Relaxed structures from a DFT study of SiH2 adsorbed on α-quartz SiO2(0001) with 9.7 geminal silanols per nm²

They can include metastable forms and reference structures, such as a clean host or a free molecule. Learned potentials proposed many of the starting structures, and made any amorphous part.

A slab (H30O84Si36), relaxed in r2SCAN+rVV10 with the first 56 atoms held:
150
Lattice="12.8783 0 0 -6.4392 11.153 0 0 0 26" pbc="T T F"
O 4.898 0.035 5
H 0.004 0.703 5.009
O 0.299 1.628 5
H 8.283 2.296 5.009
O 8.578 3.221 5
H 3.683 3.89 5.009
O 3.978 4.815 5
H -0.916 5.483 5.009
O -0.621 6.408 5
H 7.363 7.076 5.009
O 7.658 8.001 5
H 2.764 8.669 5.009
O 3.058 9.595 5
H -1.836 10.263 5.009
H 6.634 0.006 5.192
H 2.035 1.599 5.192
H 10.314 3.192 5.192
H 5.714 4.786 5.192
H 1.115 6.379 5.192
H -3.485 7.972 5.192
H 4.794 9.565 5.192
O 7.541 0.274 5.441
O 2.942 1.867 5.441
O -1.658 3.46 5.441
O 6.621 5.053 5.441
O 2.022 6.647 5.441
O -2.578 8.24 5.441
O 5.701 9.833 5.441
Si 4.106 0.968 6.098
Si -0.493 2.562 6.098
Si 7.786 4.155 6.098
Si 3.187 5.748 6.098
Si -1.413 7.341 6.098
Si 6.866 8.935 6.098
Si 2.267 10.528 6.098
O 9.677 0.513 6.697
O 5.077 2.107 6.697
O 0.478 3.7 6.697
O 8.757 5.293 6.697
O 4.157 6.887 6.697
O -0.442 8.48 6.697
O -5.042 10.073 6.697
O -0.869 1.538 7.291
O 7.41 3.131 7.291
O 2.81 4.724 7.291
O -1.789 6.317 7.291
O 6.49 7.911 7.291
O 1.891 9.504 7.291
O -2.709 11.097 7.291
Si 10.744 0.739 7.89
Si 6.144 2.333 7.89
Si 1.545 3.926 7.89
Si -3.054 5.519 7.89
Si 5.224 7.113 7.89
Si 0.625 8.706 7.89
Si -3.974 10.299 7.89
O 10.336 4.096 8.447
O 6.62 0.913 8.476
O 2.022 2.513 8.5
O 5.669 5.689 8.5
O 1.103 7.301 8.52
O -3.512 8.87 8.473
O 4.775 10.471 8.481
O 10.052 1.569 9.085
O 5.463 3.162 9.1
O 0.861 4.768 9.089
O 9.152 6.343 9.101
O 4.541 7.947 9.094
O -0.065 9.553 9.088
O -4.631 11.137 9.104
Si 1.759 1.477 9.713
Si 10.018 3.075 9.653
Si 5.404 4.653 9.714
Si 0.828 6.252 9.72
Si -3.775 7.844 9.692
Si 4.499 9.441 9.693
Si -0.088 11.046 9.699
O 8.552 3.338 10.259
O 4.918 0.143 10.403
O 0.289 1.663 10.364
O 3.954 4.828 10.409
O -0.626 6.461 10.397
O 7.644 8.037 10.357
O 3.05 9.644 10.374
O 7.504 0.131 10.805
O 2.888 1.726 10.849
O -1.745 3.284 10.802
O 6.541 4.9 10.836
O -2.629 8.102 10.802
O 5.647 9.678 10.805
O 1.96 6.446 10.862
Si 7.878 4.226 11.428
Si 4.203 1.067 11.525
Si -0.451 2.595 11.456
Si 3.242 5.74 11.541
Si -1.341 7.419 11.488
Si 6.935 8.978 11.466
Si 2.35 10.594 11.482
O 0.614 3.702 11.947
O 8.929 5.338 11.937
O 9.867 0.527 11.983
O -0.27 8.511 11.996
O -4.86 10.065 11.958
O 5.232 2.163 12.1
O 4.313 6.81 12.082
O 7.53 3.308 12.698
O 3.721 0.197 12.802
O -0.875 1.794 12.791
O 2.75 4.879 12.834
O -1.826 6.616 12.803
O 6.474 8.158 12.774
O 1.894 9.772 12.794
Si 10.76 0.884 13.288
Si 6.274 2.493 13.316
Si 1.389 4.143 13.282
Si -3.083 5.703 13.259
Si 5.263 7.236 13.326
Si 0.644 8.874 13.288
Si -3.989 10.47 13.26
O 6.991 1.19 13.959
O -2.336 4.45 13.968
O 1.384 7.631 14.008
O 5.087 10.792 13.986
H 1.6 1.856 14.056
O 6.055 6.041 14.061
O -3.333 9.25 14.081
H 0.536 0.043 14.206
O 1.477 0.306 14.152
H 6.548 0.348 14.183
O 1.825 2.836 14.205
H 10.139 3.583 14.171
H -0.491 4.899 14.217
O 0.458 5.129 14.167
H 5.745 5.116 14.24
H 0.933 6.784 14.204
H -3.719 8.358 14.198
H 4.691 9.92 14.191
H 8.887 1.564 14.3
O 9.841 1.772 14.301
H 7.901 6.378 14.267
O 8.857 6.59 14.253
H 3.399 7.969 14.336
O 4.351 8.169 14.316
H -1.229 9.588 14.316
O -0.276 9.774 14.297
O 5.591 3.483 14.392
H 4.788 3.16 14.96
Si 2.886 3.008 15.809
H 2.377 4.412 16.042
H 1.888 2.278 16.666

A slab (H30O84Si36), relaxed in r2SCAN+rVV10 with the first 56 atoms held:
150
Lattice="12.8783 0 0 -6.4392 11.153 0 0 0 26" pbc="T T F"
O 4.898 0.035 5
H 0.004 0.703 5.009
O 0.299 1.628 5
H 8.283 2.296 5.009
O 8.578 3.221 5
H 3.683 3.89 5.009
O 3.978 4.815 5
H -0.916 5.483 5.009
O -0.621 6.408 5
H 7.363 7.076 5.009
O 7.658 8.001 5
H 2.764 8.669 5.009
O 3.058 9.595 5
H -1.836 10.263 5.009
H 6.634 0.006 5.192
H 2.035 1.599 5.192
H 10.314 3.192 5.192
H 5.714 4.786 5.192
H 1.115 6.379 5.192
H -3.485 7.972 5.192
H 4.794 9.565 5.192
O 7.541 0.274 5.441
O 2.942 1.867 5.441
O -1.658 3.46 5.441
O 6.621 5.053 5.441
O 2.022 6.647 5.441
O -2.578 8.24 5.441
O 5.701 9.833 5.441
Si 4.106 0.968 6.098
Si -0.493 2.562 6.098
Si 7.786 4.155 6.098
Si 3.187 5.748 6.098
Si -1.413 7.341 6.098
Si 6.866 8.935 6.098
Si 2.267 10.528 6.098
O 9.677 0.513 6.697
O 5.077 2.107 6.697
O 0.478 3.7 6.697
O 8.757 5.293 6.697
O 4.157 6.887 6.697
O -0.442 8.48 6.697
O -5.042 10.073 6.697
O -0.869 1.538 7.291
O 7.41 3.131 7.291
O 2.81 4.724 7.291
O -1.789 6.317 7.291
O 6.49 7.911 7.291
O 1.891 9.504 7.291
O -2.709 11.097 7.291
Si 10.744 0.739 7.89
Si 6.144 2.333 7.89
Si 1.545 3.926 7.89
Si -3.054 5.519 7.89
Si 5.224 7.113 7.89
Si 0.625 8.706 7.89
Si -3.974 10.299 7.89
O 2.056 2.503 8.447
O 6.621 0.92 8.5
O 10.269 4.095 8.5
O 5.703 5.708 8.52
O 1.087 7.278 8.473
O -3.505 8.878 8.481
O 4.782 10.473 8.476
O 10.063 1.568 9.101
O 5.46 3.175 9.089
O 0.873 4.75 9.101
O 9.142 6.353 9.094
O 4.534 7.96 9.088
O -0.031 9.545 9.104
O -4.666 11.13 9.085
Si 1.739 1.481 9.653
Si 10.004 3.059 9.714
Si 5.427 4.659 9.72
Si 0.824 6.251 9.692
Si -3.779 7.847 9.693
Si 4.512 9.453 9.699
Si -0.08 11.037 9.713
O 0.273 1.744 10.261
O 4.888 0.07 10.364
O 8.553 3.234 10.408
O 3.974 4.868 10.397
O -0.635 6.443 10.357
O 7.65 8.05 10.375
O 3.079 9.705 10.403
O 7.487 0.133 10.85
O 2.855 1.691 10.803
O -1.738 3.306 10.837
O 1.971 6.509 10.802
O -2.632 8.084 10.805
O 5.665 9.691 10.805
O 6.56 4.853 10.862
Si -0.401 2.633 11.429
Si 4.149 1.002 11.456
Si 7.843 4.146 11.54
Si 3.259 5.826 11.488
Si -1.343 7.384 11.466
Si 6.949 9.001 11.482
Si 2.363 10.627 11.525
O 5.213 2.109 11.948
O 0.65 3.745 11.938
O 4.329 6.918 11.997
O -0.26 8.471 11.958
O -4.851 10.087 11.983
O 9.831 0.571 12.101
O 8.914 5.216 12.08
O -0.749 1.714 12.699
O 3.725 0.201 12.791
O 7.351 3.286 12.834
O 2.773 5.022 12.803
O -1.804 6.565 12.774
O 6.493 8.18 12.794
O 1.883 9.756 12.801
Si 10.873 0.899 13.317
Si 5.991 2.55 13.282
Si 1.517 4.109 13.259
Si -3.016 5.643 13.326
Si 5.244 7.281 13.289
Si 0.612 8.876 13.259
Si -3.958 10.443 13.288
O 2.263 2.856 13.969
O 5.985 6.039 14.009
O -3.192 9.198 13.986
O 5.152 10.749 13.958
H 6.202 0.264 14.056
O -2.223 4.447 14.06
O 1.27 7.656 14.079
O 6.428 1.243 14.204
H 1.86 1.99 14.172
H 4.111 3.306 14.219
O 5.06 3.536 14.168
H 10.346 3.522 14.24
H 5.536 5.191 14.203
H 0.882 6.765 14.199
H -3.588 8.326 14.191
H -1.3 9.602 14.207
O -0.359 9.864 14.153
H 4.709 9.907 14.183
O 1.563 0.178 14.302
H -0.377 4.785 14.267
O 0.579 4.997 14.254
H 7.998 6.375 14.334
O 8.95 6.574 14.316
H 3.37 7.995 14.315
O 4.323 8.181 14.297
H -5.83 11.123 14.3
O 10.191 1.888 14.395
H 9.39 1.565 14.964
Si 7.485 1.411 15.812
H 6.971 2.812 16.052
H 6.486 0.673 16.661

A slab (H30O84Si36), relaxed in r2SCAN+rVV10 with the first 56 atoms held:
150
Lattice="12.8783 0 0 -6.4392 11.153 0 0 0 26" pbc="T T F"
O 4.898 0.035 5
H 0.004 0.703 5.009
O 0.299 1.628 5
H 8.283 2.296 5.009
O 8.578 3.221 5
H 3.683 3.89 5.009
O 3.978 4.815 5
H -0.916 5.483 5.009
O -0.621 6.408 5
H 7.363 7.076 5.009
O 7.658 8.001 5
H 2.764 8.669 5.009
O 3.058 9.595 5
H -1.836 10.263 5.009
H 6.634 0.006 5.192
H 2.035 1.599 5.192
H 10.314 3.192 5.192
H 5.714 4.786 5.192
H 1.115 6.379 5.192
H -3.485 7.972 5.192
H 4.794 9.565 5.192
O 7.541 0.274 5.441
O 2.942 1.867 5.441
O -1.658 3.46 5.441
O 6.621 5.053 5.441
O 2.022 6.647 5.441
O -2.578 8.24 5.441
O 5.701 9.833 5.441
Si 4.106 0.968 6.098
Si -0.493 2.562 6.098
Si 7.786 4.155 6.098
Si 3.187 5.748 6.098
Si -1.413 7.341 6.098
Si 6.866 8.935 6.098
Si 2.267 10.528 6.098
O 9.677 0.513 6.697
O 5.077 2.107 6.697
O 0.478 3.7 6.697
O 8.757 5.293 6.697
O 4.157 6.887 6.697
O -0.442 8.48 6.697
O -5.042 10.073 6.697
O -0.869 1.538 7.291
O 7.41 3.131 7.291
O 2.81 4.724 7.291
O -1.789 6.317 7.291
O 6.49 7.911 7.291
O 1.891 9.504 7.291
O -2.709 11.097 7.291
Si 10.744 0.739 7.89
Si 6.144 2.333 7.89
Si 1.545 3.926 7.89
Si -3.054 5.519 7.89
Si 5.224 7.113 7.89
Si 0.625 8.706 7.89
Si -3.974 10.299 7.89
O 6.59 0.911 8.501
O 2.025 2.508 8.484
O 10.298 4.1 8.487
O 5.707 5.697 8.485
O 1.092 7.278 8.462
O -3.496 8.882 8.49
O 4.773 10.467 8.476
O 10.081 1.575 9.103
O 5.464 3.172 9.092
O 0.87 4.761 9.099
O 9.149 6.35 9.095
O 4.535 7.944 9.091
O -0.045 9.538 9.104
O -4.654 11.138 9.093
Si 1.761 1.479 9.701
Si 10.044 3.07 9.707
Si 5.431 4.665 9.696
Si 0.831 6.261 9.689
Si -3.767 7.843 9.697
Si 4.495 9.438 9.689
Si -0.096 11.03 9.719
O 4.902 0.053 10.435
O 0.32 1.704 10.39
O 8.591 3.266 10.386
O 3.98 4.886 10.368
O -0.617 6.475 10.371
O 7.646 8.037 10.351
O 3.048 9.65 10.37
O 7.502 0.133 10.819
O 2.913 1.706 10.811
O -1.686 3.317 10.82
O 6.575 4.886 10.816
O 1.986 6.531 10.786
O -2.635 8.074 10.828
O 5.642 9.672 10.805
Si 4.176 1.01 11.523
Si -0.382 2.652 11.5
Si 7.868 4.202 11.489
Si 3.278 5.851 11.461
Si -1.33 7.397 11.493
Si 6.938 8.98 11.452
Si 2.355 10.595 11.485
O -4.861 10.083 11.935
O 9.884 0.518 11.992
O 5.248 2.088 12.044
O 0.68 3.745 12.019
O 8.932 5.301 11.995
O 4.36 6.941 11.957
O -0.271 8.495 12.013
O 3.663 0.2 12.835
O -0.842 1.806 12.798
O 7.415 3.374 12.799
O 2.817 5.054 12.781
O -1.771 6.538 12.789
O 6.518 8.175 12.788
O 1.899 9.771 12.797
Si -3.931 10.308 13.235
Si 10.805 0.881 13.276
Si 6.165 2.486 13.322
Si 1.594 4.135 13.31
Si -3.017 5.634 13.281
Si 5.26 7.27 13.266
Si 0.653 8.866 13.295
O -3.125 9.063 13.851
O 5.158 10.774 13.942
O 2.366 2.919 14.032
O -2.274 4.38 13.979
O 5.988 6.016 13.975
O 1.402 7.626 14.011
O 6.913 1.254 14.057
H -3.541 8.219 14.135
H -5.989 10.882 14.14
H 6.506 0.386 14.248
H 10.195 3.523 14.206
H 5.579 5.147 14.171
H 0.995 6.757 14.208
H 4.741 9.912 14.159
H 8.921 1.534 14.311
O 9.877 1.722 14.322
H 4.28 3.236 14.285
O 5.242 3.414 14.298
H -0.297 4.808 14.307
O 0.651 5.027 14.307
H 7.994 6.348 14.303
O 8.951 6.526 14.309
H 3.393 7.993 14.285
O 4.348 8.186 14.27
H -1.208 9.561 14.323
O -0.26 9.776 14.302
O -5.017 10.901 14.358
H 1.997 2.411 14.839
Si 1.837 0.658 16.005
H -3.242 11.142 16.036
H -5.332 10.813 16.866

A slab (H30O84Si36), relaxed in r2SCAN+rVV10 with the first 56 atoms held:
150
Lattice="12.8783 0 0 -6.4392 11.153 0 0 0 26" pbc="T T F"
O 4.898 0.035 5
H 0.004 0.703 5.009
O 0.299 1.628 5
H 8.283 2.296 5.009
O 8.578 3.221 5
H 3.683 3.89 5.009
O 3.978 4.815 5
H -0.916 5.483 5.009
O -0.621 6.408 5
H 7.363 7.076 5.009
O 7.658 8.001 5
H 2.764 8.669 5.009
O 3.058 9.595 5
H -1.836 10.263 5.009
H 6.634 0.006 5.192
H 2.035 1.599 5.192
H 10.314 3.192 5.192
H 5.714 4.786 5.192
H 1.115 6.379 5.192
H -3.485 7.972 5.192
H 4.794 9.565 5.192
O 7.541 0.274 5.441
O 2.942 1.867 5.441
O -1.658 3.46 5.441
O 6.621 5.053 5.441
O 2.022 6.647 5.441
O -2.578 8.24 5.441
O 5.701 9.833 5.441
Si 4.106 0.968 6.098
Si -0.493 2.562 6.098
Si 7.786 4.155 6.098
Si 3.187 5.748 6.098
Si -1.413 7.341 6.098
Si 6.866 8.935 6.098
Si 2.267 10.528 6.098
O 9.677 0.513 6.697
O 5.077 2.107 6.697
O 0.478 3.7 6.697
O 8.757 5.293 6.697
O 4.157 6.887 6.697
O -0.442 8.48 6.697
O -5.042 10.073 6.697
O -0.869 1.538 7.291
O 7.41 3.131 7.291
O 2.81 4.724 7.291
O -1.789 6.317 7.291
O 6.49 7.911 7.291
O 1.891 9.504 7.291
O -2.709 11.097 7.291
Si 10.744 0.739 7.89
Si 6.144 2.333 7.89
Si 1.545 3.926 7.89
Si -3.054 5.519 7.89
Si 5.224 7.113 7.89
Si 0.625 8.706 7.89
Si -3.974 10.299 7.89
O 6.612 0.908 8.477
O 1.99 2.504 8.502
O 10.304 4.101 8.484
O 5.698 5.694 8.488
O 1.108 7.291 8.486
O -3.507 8.871 8.462
O 4.783 10.476 8.491
O 10.064 1.578 9.093
O 5.481 3.169 9.103
O 0.865 4.765 9.092
O 9.15 6.354 9.099
O 4.549 7.944 9.096
O -0.063 9.537 9.091
O -4.644 11.131 9.105
Si 1.744 1.47 9.72
Si 10.041 3.072 9.701
Si 5.446 4.664 9.708
Si 0.833 6.258 9.697
Si -3.768 7.854 9.689
Si 4.512 9.436 9.698
Si -0.104 11.032 9.689
O 4.888 0.09 10.371
O 0.304 1.645 10.437
O 8.6 3.297 10.392
O 3.993 4.859 10.388
O -0.618 6.479 10.37
O 7.664 8.069 10.373
O 3.047 9.631 10.352
O 7.482 0.113 10.806
O 2.904 1.726 10.819
O -1.684 3.299 10.81
O 6.595 4.912 10.819
O 1.977 6.479 10.817
O -2.612 8.124 10.785
O 5.645 9.667 10.829
Si 4.195 1.035 11.486
Si -0.423 2.603 11.524
Si 7.898 4.245 11.5
Si 3.269 5.795 11.491
Si -1.32 7.444 11.462
Si 6.95 8.991 11.495
Si 2.339 10.574 11.453
O 9.857 0.525 11.936
O 5.285 2.111 11.993
O 0.65 3.681 12.045
O 8.96 5.338 12.02
O 4.334 6.895 11.997
O -0.238 8.534 11.958
O -4.869 10.089 12.014
O 3.739 0.211 12.797
O -0.936 1.795 12.837
O 7.436 3.401 12.799
O 2.816 4.968 12.801
O -1.782 6.648 12.782
O 6.509 8.131 12.79
O 1.919 9.77 12.79
Si 10.787 0.749 13.236
Si 6.206 2.474 13.277
Si 1.567 4.08 13.323
Si -3.004 5.728 13.312
Si 5.263 7.227 13.282
Si 0.662 8.864 13.267
Si -3.946 10.46 13.297
O 7 1.215 13.942
O 5.154 10.657 13.851
O -2.231 4.512 14.031
O 6.005 5.973 13.98
O 1.39 7.61 13.976
O -3.197 9.22 14.013
H 8.729 1.324 14.141
O 2.316 2.848 14.057
H 4.738 9.813 14.135
H 6.582 0.353 14.16
H 1.909 1.979 14.248
H 5.596 5.117 14.208
H 0.98 6.741 14.172
H -3.603 8.35 14.209
H 0.633 0.001 14.326
O 1.581 0.217 14.303
H 4.322 3.126 14.313
O 5.278 3.314 14.323
H -0.319 4.829 14.286
O 0.643 5.007 14.3
H 7.984 6.4 14.309
O 8.931 6.62 14.309
H 3.396 7.942 14.305
O 4.353 8.121 14.31
H -1.206 9.586 14.287
O -0.251 9.779 14.271
O 9.701 1.342 14.359
H 10.281 4.004 14.839
H 11.48 1.581 16.033
Si 10.12 2.251 16.006
H 9.391 1.254 16.867
